Relaxed structures: Y5Ge3O

In Y5Ge3O, one O atom in 4 was replaced by N, S or Cl. All runs used one cell of 36 atoms, in which the atoms and the lattice relaxed.

Y5Ge3O (P63/mcm), relaxed in r2SCAN (our DFT code):
{"group": "P6_3/mcm", "cell": {"a": 8.434, "c": 6.285}, "sites": [["Ge", "6g", 0, 0.3976, 0.75], ["O", "2b", 0, 0, 0], ["Y", "4d", "1/3", "2/3", 0], ["Y", "6g", 0, 0.2307, 0.25]]}

Y5Ge3O (P63/mcm), relaxed in PBEsol (our DFT code):
{"group": "P6_3/mcm", "cell": {"a": 8.366, "c": 6.186}, "sites": [["Ge", "6g", 0, 0.3988, 0.75], ["O", "2b", 0, 0, 0], ["Y", "4d", "1/3", "2/3", 0], ["Y", "6g", 0, 0.2302, 0.25]]}

Y5Ge3O (P63/mcm), relaxed in SOGGA (VASP):
{"group": "P6_3/mcm", "cell": {"a": 8.349, "c": 6.16}, "sites": [["Ge", "6g", 0, 0.3992, 0.75], ["O", "2b", 0, 0, 0], ["Y", "4d", "1/3", "2/3", 0], ["Y", "6g", 0, 0.2303, 0.25]]}

Y5Ge3O (P63/mcm), relaxed in r2SCAN+rVV10 (our DFT code):
{"group": "P6_3/mcm", "cell": {"a": 8.411, "c": 6.257}, "sites": [["Ge", "6g", 0, 0.3978, 0.75], ["O", "2b", 0, 0, 0], ["Y", "4d", "1/3", "2/3", 0], ["Y", "6g", 0, 0.2307, 0.25]]}

Y5Ge3O (P63/mcm), relaxed in HSE06 (our DFT code):
{"group": "P6_3/mcm", "cell": {"a": 8.427, "c": 6.274}, "sites": [["Ge", "6g", 0, 0.3982, 0.75], ["O", "2b", 0, 0, 0], ["Y", "4d", "1/3", "2/3", 0], ["Y", "6g", 0, 0.2304, 0.25]]}

N substituting for O in Y5Ge3O (P63/mcm), 1 in 4, relaxed in r2SCAN (our DFT code):
{"group": "P-31m", "cell": {"a": 8.436, "c": 12.616}, "sites": [["Ge", "6k", 0, 0.3982, 0.3756], ["Ge", "6k", 0, 0.3994, 0.8747], ["N", "1a", 0, 0, 0], ["O", "1b", 0, 0, 0.5], ["O", "2e", 0, 0, 0.2542], ["Y", "2c", "1/3", "2/3", 0], ["Y", "2d", "1/3", "2/3", 0.5], ["Y", "4h", "1/3", "2/3", 0.25], ["Y", "6k", 0, 0.2269, 0.1217], ["Y", "6k", 0, 0.2298, 0.6253]]}

N substituting for O in Y5Ge3O (P63/mcm), 1 in 4, relaxed in PBEsol (our DFT code):
{"group": "P-31m", "cell": {"a": 8.369, "c": 12.413}, "sites": [["Ge", "6k", 0, 0.3992, 0.3756], ["Ge", "6k", 0, 0.4003, 0.8747], ["N", "1a", 0, 0, 0], ["O", "1b", 0, 0, 0.5], ["O", "2e", 0, 0, 0.2538], ["Y", "2c", "1/3", "2/3", 0], ["Y", "2d", "1/3", "2/3", 0.5], ["Y", "4h", "1/3", "2/3", 0.25], ["Y", "6k", 0, 0.2266, 0.1222], ["Y", "6k", 0, 0.2295, 0.6252]]}

N substituting for O in Y5Ge3O (P63/mcm), 1 in 4, relaxed in SOGGA (VASP):
{"group": "P-31m", "cell": {"a": 8.352, "c": 12.36}, "sites": [["Ge", "6k", 0, 0.3996, 0.3756], ["Ge", "6k", 0, 0.4007, 0.8747], ["N", "1a", 0, 0, 0], ["O", "1b", 0, 0, 0.5], ["O", "2e", 0, 0, 0.2537], ["Y", "2c", "1/3", "2/3", 0], ["Y", "2d", "1/3", "2/3", 0.5], ["Y", "4h", "1/3", "2/3", 0.25], ["Y", "6k", 0, 0.2268, 0.1224], ["Y", "6k", 0, 0.2297, 0.6252]]}

N substituting for O in Y5Ge3O (P63/mcm), 1 in 4, relaxed in r2SCAN+rVV10 (our DFT code):
{"group": "P-31m", "cell": {"a": 8.413, "c": 12.558}, "sites": [["Ge", "6k", 0, 0.3982, 0.3756], ["Ge", "6k", 0, 0.3995, 0.8747], ["N", "1a", 0, 0, 0], ["O", "1b", 0, 0, 0.5], ["O", "2e", 0, 0, 0.254], ["Y", "2c", "1/3", "2/3", 0], ["Y", "2d", "1/3", "2/3", 0.5], ["Y", "4h", "1/3", "2/3", 0.25], ["Y", "6k", 0, 0.227, 0.122], ["Y", "6k", 0, 0.23, 0.6253]]}

N substituting for O in Y5Ge3O (P63/mcm), 1 in 4, relaxed in HSE06 (our DFT code):
{"group": "P-31m", "cell": {"a": 8.43, "c": 12.59}, "sites": [["Ge", "6k", 0, 0.3987, 0.3756], ["Ge", "6k", 0, 0.3998, 0.8748], ["N", "1a", 0, 0, 0], ["O", "1b", 0, 0, 0.5], ["O", "2e", 0, 0, 0.2548], ["Y", "2c", "1/3", "2/3", 0], ["Y", "2d", "1/3", "2/3", 0.5], ["Y", "4h", "1/3", "2/3", 0.25], ["Y", "6k", 0, 0.2267, 0.1215], ["Y", "6k", 0, 0.2295, 0.6254]]}

S substituting for O in Y5Ge3O (P63/mcm), 1 in 4, relaxed in r2SCAN (our DFT code):
{"group": "P-31m", "cell": {"a": 8.466, "c": 12.791}, "sites": [["Ge", "6k", 0, 0.3977, 0.3763], ["Ge", "6k", 0, 0.3981, 0.8718], ["O", "1b", 0, 0, 0.5], ["O", "2e", 0, 0, 0.2607], ["S", "1a", 0, 0, 0], ["Y", "2c", "1/3", "2/3", 0], ["Y", "2d", "1/3", "2/3", 0.5], ["Y", "4h", "1/3", "2/3", 0.2524], ["Y", "6k", 0, 0.2303, 0.6218], ["Y", "6k", 0, 0.2407, 0.1384]]}

S substituting for O in Y5Ge3O (P63/mcm), 1 in 4, relaxed in PBEsol (our DFT code):
{"group": "P-31m", "cell": {"a": 8.4, "c": 12.573}, "sites": [["Ge", "6k", 0, 0.3986, 0.8725], ["Ge", "6k", 0, 0.3988, 0.3762], ["O", "1b", 0, 0, 0.5], ["O", "2e", 0, 0, 0.26], ["S", "1a", 0, 0, 0], ["Y", "2c", "1/3", "2/3", 0], ["Y", "2d", "1/3", "2/3", 0.5], ["Y", "4h", "1/3", "2/3", 0.2521], ["Y", "6k", 0, 0.23, 0.6219], ["Y", "6k", 0, 0.2402, 0.138]]}

S substituting for O in Y5Ge3O (P63/mcm), 1 in 4, relaxed in SOGGA (VASP):
{"group": "P-31m", "cell": {"a": 8.385, "c": 12.511}, "sites": [["Ge", "6k", 0, 0.3986, 0.8727], ["Ge", "6k", 0, 0.3992, 0.3762], ["O", "1b", 0, 0, 0.5], ["O", "2e", 0, 0, 0.2596], ["S", "1a", 0, 0, 0], ["Y", "2c", "1/3", "2/3", 0], ["Y", "2d", "1/3", "2/3", 0.5], ["Y", "4h", "1/3", "2/3", 0.252], ["Y", "6k", 0, 0.2301, 0.6221], ["Y", "6k", 0, 0.2404, 0.1376]]}

S substituting for O in Y5Ge3O (P63/mcm), 1 in 4, relaxed in r2SCAN+rVV10 (our DFT code):
{"group": "P-31m", "cell": {"a": 8.445, "c": 12.728}, "sites": [["Ge", "6k", 0, 0.3978, 0.3763], ["Ge", "6k", 0, 0.3981, 0.872], ["O", "1b", 0, 0, 0.5], ["O", "2e", 0, 0, 0.2604], ["S", "1a", 0, 0, 0], ["Y", "2c", "1/3", "2/3", 0], ["Y", "2d", "1/3", "2/3", 0.5], ["Y", "4h", "1/3", "2/3", 0.2523], ["Y", "6k", 0, 0.2304, 0.6218], ["Y", "6k", 0, 0.2408, 0.1383]]}

S substituting for O in Y5Ge3O (P63/mcm), 1 in 4, relaxed in HSE06 (our DFT code):
{"group": "P-31m", "cell": {"a": 8.462, "c": 12.758}, "sites": [["Ge", "6k", 0, 0.3982, 0.8722], ["Ge", "6k", 0, 0.3984, 0.3762], ["O", "1b", 0, 0, 0.5], ["O", "2e", 0, 0, 0.2612], ["S", "1a", 0, 0, 0], ["Y", "2c", "1/3", "2/3", 0], ["Y", "2d", "1/3", "2/3", 0.5], ["Y", "4h", "1/3", "2/3", 0.2522], ["Y", "6k", 0, 0.2297, 0.622], ["Y", "6k", 0, 0.2406, 0.1378]]}

Cl substituting for O in Y5Ge3O (P63/mcm), 1 in 4, relaxed in r2SCAN (our DFT code):
{"group": "P-31m", "cell": {"a": 8.462, "c": 12.792}, "sites": [["Cl", "1a", 0, 0, 0], ["Ge", "6k", 0, 0.3956, 0.8716], ["Ge", "6k", 0, 0.3974, 0.3762], ["O", "1b", 0, 0, 0.5], ["O", "2e", 0, 0, 0.257], ["Y", "2c", "1/3", "2/3", 0], ["Y", "2d", "1/3", "2/3", 0.5], ["Y", "4h", "1/3", "2/3", 0.2526], ["Y", "6k", 0, 0.2315, 0.621], ["Y", "6k", 0, 0.2445, 0.1434]]}

Cl substituting for O in Y5Ge3O (P63/mcm), 1 in 4, relaxed in PBEsol (our DFT code):
{"group": "P-31m", "cell": {"a": 8.395, "c": 12.562}, "sites": [["Cl", "1a", 0, 0, 0], ["Ge", "6k", 0, 0.3964, 0.8725], ["Ge", "6k", 0, 0.3987, 0.376], ["O", "1b", 0, 0, 0.5], ["O", "2e", 0, 0, 0.2565], ["Y", "2c", "1/3", "2/3", 0], ["Y", "2d", "1/3", "2/3", 0.5], ["Y", "4h", "1/3", "2/3", 0.2521], ["Y", "6k", 0, 0.2309, 0.6214], ["Y", "6k", 0, 0.2438, 0.1419]]}

Cl substituting for O in Y5Ge3O (P63/mcm), 1 in 4, relaxed in SOGGA (VASP):
{"group": "P-31m", "cell": {"a": 8.38, "c": 12.5}, "sites": [["Cl", "1a", 0, 0, 0], ["Ge", "6k", 0, 0.3965, 0.8726], ["Ge", "6k", 0, 0.3991, 0.376], ["O", "1b", 0, 0, 0.5], ["O", "2e", 0, 0, 0.2561], ["Y", "2c", "1/3", "2/3", 0], ["Y", "2d", "1/3", "2/3", 0.5], ["Y", "4h", "1/3", "2/3", 0.2521], ["Y", "6k", 0, 0.231, 0.6217], ["Y", "6k", 0, 0.2439, 0.1413]]}

Cl substituting for O in Y5Ge3O (P63/mcm), 1 in 4, relaxed in r2SCAN+rVV10 (our DFT code):
{"group": "P-31m", "cell": {"a": 8.441, "c": 12.721}, "sites": [["Cl", "1a", 0, 0, 0], ["Ge", "6k", 0, 0.3956, 0.8719], ["Ge", "6k", 0, 0.3975, 0.3762], ["O", "1b", 0, 0, 0.5], ["O", "2e", 0, 0, 0.2568], ["Y", "2c", "1/3", "2/3", 0], ["Y", "2d", "1/3", "2/3", 0.5], ["Y", "4h", "1/3", "2/3", 0.2525], ["Y", "6k", 0, 0.2316, 0.6212], ["Y", "6k", 0, 0.2446, 0.1428]]}

Cl substituting for O in Y5Ge3O (P63/mcm), 1 in 4, relaxed in HSE06 (our DFT code):
{"group": "P-31m", "cell": {"a": 8.455, "c": 12.763}, "sites": [["Cl", "1a", 0, 0, 0], ["Ge", "6k", 0, 0.3959, 0.8716], ["Ge", "6k", 0, 0.3981, 0.3761], ["O", "1b", 0, 0, 0.5], ["O", "2e", 0, 0, 0.2569], ["Y", "2c", "1/3", "2/3", 0], ["Y", "2d", "1/3", "2/3", 0.5], ["Y", "4h", "1/3", "2/3", 0.2524], ["Y", "6k", 0, 0.2311, 0.6212], ["Y", "6k", 0, 0.2442, 0.143]]}
